Relaxed structures: In(101) on Sr-ended SrHfO3(101) (orthorhombic perovskite structure)

The metal film is strained to fit the substrate, and the learned potential PET-MAD placed it. DFT then relaxed the substrate's upper half and the film's two nearest planes, with the rest of the film rigid.

The strained film alone (56 In atoms), relaxed in r2SCAN+rVV10:
56
Lattice="-8.1563 0 0 0 -16.2785 0 0 0 32.7459" pbc="T T F"
In -4.32 -15.416 19.207
In -7.319 -14.373 19.196
In -2.002 -13.1 19.217
In -5.011 -12.061 19.185
In -7.849 -10.736 19.211
In -2.694 -9.724 19.171
In -5.519 -8.412 19.211
In -0.361 -7.374 19.167
In -3.185 -6.1 19.221
In -6.188 -5.062 19.186
In -0.845 -3.745 19.241
In -3.838 -2.759 19.184
In -6.653 -1.428 19.187
In -1.494 -0.429 19.17
In -0.947 -14.902 21.821
In -6.777 -12.566 21.83
In -4.455 -10.257 21.817
In -2.123 -7.938 21.817
In -7.946 -5.611 21.83
In -5.613 -3.263 21.825
In -3.28 -0.941 21.82
In -6.106 -15.924 21.86
In -3.779 -13.604 21.855
In -1.446 -11.266 21.855
In -7.273 -8.932 21.854
In -4.939 -6.605 21.863
In -2.62 -4.297 21.864
In -0.282 -1.972 21.852
In -2.669 -15.156 24.419
In -5.582 -13.994 24.419
In -0.339 -12.831 24.419
In -3.252 -11.668 24.419
In -6.165 -10.505 24.419
In -0.921 -9.343 24.419
In -3.834 -8.18 24.419
In -6.747 -7.017 24.419
In -1.504 -5.854 24.419
In -4.417 -4.692 24.419
In -7.33 -3.529 24.419
In -2.086 -2.366 24.419
In -4.999 -1.203 24.419
In -7.912 -0.041 24.419
In -4.473 -15.732 27.119
In -7.386 -14.569 27.119
In -2.143 -13.407 27.119
In -5.056 -12.244 27.119
In -7.969 -11.081 27.119
In -2.726 -9.919 27.119
In -5.639 -8.756 27.119
In -0.395 -7.593 27.119
In -3.308 -6.43 27.119
In -6.221 -5.268 27.119
In -0.978 -4.105 27.119
In -3.891 -2.942 27.119
In -6.804 -1.779 27.119
In -1.56 -0.616 27.119

The substrate's slab alone (24 Hf, 72 O and 24 Sr atoms), relaxed in r2SCAN+rVV10:
120
Lattice="-8.1563 0 0 0 -16.2785 0 0 0 32.7459" pbc="T T F"
O -6.122 -14.24 5.5
O -6.122 -6.101 5.5
O -1.865 -10.171 5.634
O -1.865 -2.032 5.634
O -4.033 -12.15 5.71
O -4.033 -8.191 5.711
O -4.033 -4.011 5.71
O -4.033 -0.052 5.711
Hf -6.05 -16.215 5.914
Hf -6.05 -12.266 5.914
Hf -2.015 -12.176 5.939
Hf -2.015 -8.168 5.939
Hf -6.05 -8.076 5.914
Hf -6.05 -4.127 5.914
Hf -2.015 -4.036 5.939
Hf -2.015 -0.028 5.939
O -8.111 -16.231 6.132
O -2.011 -14.241 6.119
O -8.111 -12.25 6.132
O -6.13 -10.171 6.062
O -8.111 -8.092 6.132
O -2.011 -6.102 6.119
O -8.111 -4.111 6.132
O -6.13 -2.032 6.062
Sr -4.105 -10.172 7.646
Sr -4.105 -2.033 7.646
Sr -8.143 -10.172 7.68
Sr -8.143 -2.033 7.68
O -5.844 -15.959 7.849
Sr -8.049 -14.241 7.774
O -5.843 -12.522 7.849
O -5.844 -7.82 7.849
Sr -8.049 -6.101 7.774
O -5.843 -4.383 7.849
Sr -3.907 -14.242 7.861
O -2.255 -11.919 7.866
O -2.254 -8.427 7.866
Sr -3.907 -6.103 7.861
O -2.255 -3.78 7.866
O -2.254 -0.288 7.866
O -1.764 -14.243 9.518
O -1.764 -6.104 9.518
O -5.722 -10.173 9.631
O -5.722 -2.034 9.631
O -8.105 -11.894 9.659
O -8.106 -8.455 9.66
O -8.105 -3.754 9.659
O -8.106 -0.316 9.66
Hf -6.075 -16.273 9.916
Hf -1.977 -16.271 9.923
Hf -6.074 -12.213 9.915
Hf -1.978 -12.216 9.923
Hf -6.075 -8.134 9.916
Hf -1.977 -8.132 9.923
Hf -6.074 -4.074 9.915
Hf -1.978 -4.076 9.923
O -6.416 -14.244 10.115
O -6.416 -6.104 10.115
O -4.029 -15.977 10.154
O -4.029 -12.51 10.154
O -2.215 -10.174 10.237
O -4.029 -7.838 10.154
O -4.029 -4.371 10.154
O -2.215 -2.035 10.237
Sr -4.144 -10.174 11.825
Sr -0.018 -10.174 11.783
Sr -4.144 -2.034 11.825
Sr -0.018 -2.034 11.783
O -1.747 -15.963 11.934
O -1.747 -12.524 11.934
O -6.29 -11.907 11.94
O -6.291 -8.44 11.941
O -1.747 -7.823 11.934
O -1.747 -4.384 11.934
O -6.29 -3.768 11.94
O -6.291 -0.301 11.941
Sr -3.909 -14.243 11.977
Sr -3.909 -6.104 11.977
Sr -8.016 -14.243 12.051
Sr -8.016 -6.104 12.051
O -5.757 -14.243 13.694
O -1.584 -10.174 13.735
O -5.757 -6.104 13.694
O -1.584 -2.034 13.735
O -4.02 -11.832 13.787
O -4.02 -8.515 13.787
O -4.02 -3.692 13.787
O -4.02 -0.376 13.787
Hf -1.986 -16.265 14.013
Hf -6.056 -12.187 14.027
Hf -1.986 -12.221 14.013
Hf -6.056 -8.16 14.027
Hf -1.986 -8.126 14.013
Hf -1.986 -4.082 14.013
Hf -6.056 -4.048 14.027
Hf -6.056 -0.021 14.027
O -8.094 -15.906 14.178
O -2.408 -14.243 14.175
O -8.094 -12.58 14.178
O -8.094 -7.766 14.178
O -2.408 -6.104 14.175
O -8.094 -4.441 14.178
O -6.368 -10.174 14.372
O -6.368 -2.034 14.372
Sr -4.003 -10.173 15.809
Sr -0.236 -10.174 15.838
Sr -4.003 -2.034 15.809
Sr -0.236 -2.034 15.838
Sr -4.096 -14.243 15.936
Sr -4.096 -6.103 15.936
O -5.875 -15.931 16.026
Sr -7.787 -14.243 15.951
O -5.875 -12.555 16.026
O -2.112 -11.877 16.007
O -2.112 -8.47 16.007
O -5.875 -7.792 16.026
Sr -7.787 -6.104 15.951
O -5.875 -4.416 16.026
O -2.112 -3.737 16.007
O -2.112 -0.331 16.007

The strained film alone (56 In atoms), relaxed in r2SCAN+rVV10:
56
Lattice="-8.1563 0 0 0 -16.2785 0 0 0 32.7459" pbc="T T F"
In -3.815 -15.804 18.282
In -6.728 -14.641 18.282
In -1.484 -13.478 18.282
In -4.397 -12.315 18.282
In -7.31 -11.153 18.282
In -2.067 -9.99 18.282
In -4.98 -8.827 18.282
In -7.893 -7.664 18.282
In -2.649 -6.502 18.282
In -5.562 -5.339 18.282
In -0.319 -4.176 18.282
In -3.232 -3.013 18.282
In -6.145 -1.851 18.282
In -0.902 -0.688 18.282
In -0.423 -15.192 20.939
In -3.336 -14.03 20.939
In -6.249 -12.867 20.939
In -1.006 -11.704 20.939
In -3.919 -10.541 20.939
In -6.832 -9.379 20.939
In -1.588 -8.216 20.939
In -4.501 -7.053 20.939
In -7.414 -5.89 20.939
In -2.171 -4.728 20.939
In -5.084 -3.565 20.939
In -7.997 -2.402 20.939
In -2.754 -1.239 20.939
In -5.667 -0.077 20.939
In -2.144 -15.751 23.52
In -5.057 -14.588 23.52
In -7.97 -13.426 23.52
In -2.727 -12.263 23.52
In -5.64 -11.1 23.52
In -0.396 -9.937 23.52
In -3.309 -8.775 23.52
In -6.222 -7.612 23.52
In -0.979 -6.449 23.52
In -3.892 -5.286 23.52
In -6.805 -4.124 23.52
In -1.561 -2.961 23.52
In -4.474 -1.798 23.52
In -7.387 -0.635 23.52
In -6.862 -15.164 26.219
In -1.618 -14.002 26.219
In -4.531 -12.839 26.219
In -7.444 -11.676 26.219
In -2.201 -10.513 26.219
In -5.114 -9.35 26.219
In -8.027 -8.188 26.219
In -2.783 -7.025 26.219
In -5.696 -5.862 26.219
In -0.453 -4.699 26.219
In -3.366 -3.537 26.219
In -6.279 -2.374 26.219
In -1.035 -1.211 26.219
In -3.948 -0.048 26.219
